Relaxed surfaces of SeTe2Al2 (Cc)

Miller indices refer to the conventional cell with roughly a = 12.4 Å, b = 7.1 Å, c = 7.9 Å, beta = 121.6°. A slab's termination, or an adsorbate's site, needn't be the most stable one. Unless it was free, the lattice is the bulk crystal's, which may come from another functional.

A (010) slab (12 Al, 6 Se and 12 Te atoms), relaxed in r2SCAN+rVV10 with the first 10 atoms held:
30
Lattice="7.9443 0 0 1.5768 10.6191 0 0 0 27.2617" pbc="T T F"
Al 4.055 4.919 12.859
Te 7.668 7.065 12.887
Se 4.01 0.053 13.021
Te 1.854 3.45 13.045
Al 1.879 8.597 13.214
Al 5.851 8.597 14.048
Se 0.038 0.053 14.241
Te 5.826 3.45 14.216
Al 8.027 4.919 14.403
Te 3.696 7.065 14.374
Te 5.208 4.288 7.01
Al 7.29 3.998 8.321
Se 1.156 5.23 9.007
Te 2.868 1.677 9.332
Al 4.77 3.517 9.491
Te 6.937 1.99 10.029
Al 1.185 3.405 10.491
Se 4.603 5.501 10.7
Te 2.375 8.929 10.665
Al 4.246 10.466 11.198
Al 8.218 10.466 16.064
Se 8.576 5.501 16.561
Te 6.347 8.929 16.596
Al 5.157 3.405 16.771
Te 2.965 1.99 17.232
Al 0.798 3.517 17.77
Te 6.84 1.677 17.93
Se 5.128 5.23 18.255
Al 3.318 3.998 18.941
Te 1.236 4.288 20.252

A (201) slab (12 Al, 6 Se and 12 Te atoms), relaxed in r2SCAN+rVV10 with the first 14 atoms held:
30
Lattice="7.0865 0 0 3.5432 12.3299 0 0 0 25.1727" pbc="T T F"
Se 6.477 3.574 10.551
Al 10.213 11.186 10.6
Te 4.287 8.887 11.201
Al 4.316 4.054 11.272
Te 2.958 1.823 11.835
Al 7.503 2.442 12.31
Se 7.696 7.159 12.262
Te 6.343 0.142 12.911
Al 2.771 7.639 12.982
Te 4.129 5.408 13.546
Al 6.67 6.027 14.021
Se 6.477 10.744 13.972
Te 7.83 3.727 14.622
Al 4.316 11.224 14.693
Se 2.97 8.756 7.329
Te 6.354 6.783 7.913
Al 7.985 8.594 8.256
Se 0.549 0.058 8.836
Al 4.034 7.358 8.933
Te 2.866 5.121 9.424
Al 2.555 0.203 9.906
Te 7.687 10.524 10.118
Te 3.02 8.973 15.232
Al 6.26 1.884 15.5
Se 4.012 2.235 15.635
Al 7.524 9.34 15.81
Al 3.261 0.036 15.966
Te 6.588 7.056 16.379
Te 0.665 0.264 16.896
Te 7.629 10.911 17.851

A (310) slab (16 Al, 8 Se and 16 Te atoms), relaxed in r2SCAN+rVV10 with the first 16 atoms held:
40
Lattice="7.9443 0 0 -3.1838 11.882 0 0 0 26.554" pbc="T T F"
Se 0.826 5.021 11.148
Te -0.277 8.831 11.149
Te 1.854 1.018 11.287
Se 4.798 6.112 11.693
Te 5.826 2.066 11.81
Te 3.696 10.162 11.814
Al 5.063 4.266 13.091
Al 4.055 7.847 13.055
Al 1.091 5.012 13.463
Al 0.082 9.229 13.746
Te 2.907 3.289 14.316
Se 0.826 11.36 14.314
Te 1.854 7.357 14.453
Se 0.038 0.57 14.86
Te -1.065 4.619 14.98
Te -2.119 8.405 14.977
Te -1.255 6.683 7.279
Te -0.228 2.634 7.978
Al 5.873 4.401 8.013
Al 4.851 8.268 8.012
Se -2.38 10.485 8.03
Te 3.489 3.718 8.453
Te 2.493 7.571 8.517
Se 1.641 11.657 8.551
Al 4.052 1.587 9.803
Al 1.933 9.727 9.816
Al -2.071 10.587 10.314
Al 0.08 2.853 10.515
Al -0.616 2.33 16.207
Al -2.825 10.592 16.225
Al 1.208 11.5 16.596
Al 3.423 3.603 16.835
Al 0.802 8.517 17.138
Te 5.187 1.892 17.722
Se 3.748 5.767 17.721
Te 3.008 9.916 17.789
Te -0.83 10.585 18.012
Te 1.204 2.794 18.16
Al 1.547 5.358 18.199
Se -0.126 6.853 18.513

A (10-1) slab (12 Al, 6 Se and 12 Te atoms), relaxed in r2SCAN+rVV10 with the first 10 atoms held:
30
Lattice="7.0865 0 0 0 10.7356 0 0 0 24.7561" pbc="T T F"
Te 6.343 3.788 11.059
Te 4.287 9.156 11.059
Al 2.771 0.49 11.729
Al 0.772 5.857 11.729
Se 2.933 5.31 12.4
Se 0.61 10.677 12.4
Al 6.67 1.956 12.966
Al 3.96 7.324 12.966
Te 4.129 1.683 13.697
Te 6.501 7.051 13.697
Te 0.478 4.238 6.948
Te 3.065 9.606 6.948
Al 4.303 0.534 8.37
Se 6.597 0.498 8.383
Se 4.033 5.865 8.383
Al 6.327 5.902 8.37
Al 0.412 2.596 8.934
Al 3.131 7.964 8.934
Te 2.98 2.303 9.79
Te 0.563 7.67 9.79
Te 0.721 3.222 14.963
Te 2.823 8.59 14.963
Al 4.235 0.031 15.795
Al 6.395 5.399 15.795
Al 0.734 1.1 16.497
Se 4.275 4.716 16.534
Al 2.809 6.467 16.497
Se 6.355 10.084 16.534
Te 2.867 0.864 17.818
Te 0.677 6.232 17.818

A (11-2) slab (16 Al, 8 Se and 16 Te atoms), relaxed in r2SCAN+rVV10 with the first 18 atoms held:
40
Lattice="7.1332 0 0 3.4527 12.3258 0 0 0 28.7937" pbc="T T F"
Al 6.658 11.848 11.464
Se 6.74 6.803 11.731
Al 5.665 4.762 12.046
Te 9.186 12.182 12.167
Al 3.057 9.808 12.787
Te 3.155 4.944 12.88
Te 5.616 10.314 13.368
Te 6.875 3.304 13.93
Al 5.393 1.163 14.464
Se 9.119 8.723 14.546
Al 3.138 6.723 14.864
Se 3.22 1.678 15.131
Al 5.597 11.963 15.446
Te 5.666 7.057 15.566
Al 6.67 4.683 16.187
Te 10.221 12.144 16.28
Te 2.096 5.188 16.767
Te 6.807 10.504 17.329
Te 3.224 1.52 7.023
Se 10.266 11.929 7.907
Al 1.88 0.135 8.626
Te 1.967 5.023 8.716
Al 3.33 2.893 9.217
Al 9.23 10.502 9.331
Te 6.648 10.16 9.425
Te 5.722 3.059 10.132
Te 3.263 8.484 10.536
Se 1.931 1.372 10.789
Al 8.862 6.188 10.935
Al 5.428 8.347 17.814
Se 5.489 3.62 17.919
Al 6.643 1.593 18.312
Al 9.02 7.266 18.252
Se 3.391 8.861 18.847
Te 1.66 2.557 19.457
Te 7.027 7.61 19.876
Al 7.237 10.33 19.906
Te 5.437 0.129 20.344
Al 2.866 0.616 20.407
Se 5.498 10.998 21.34
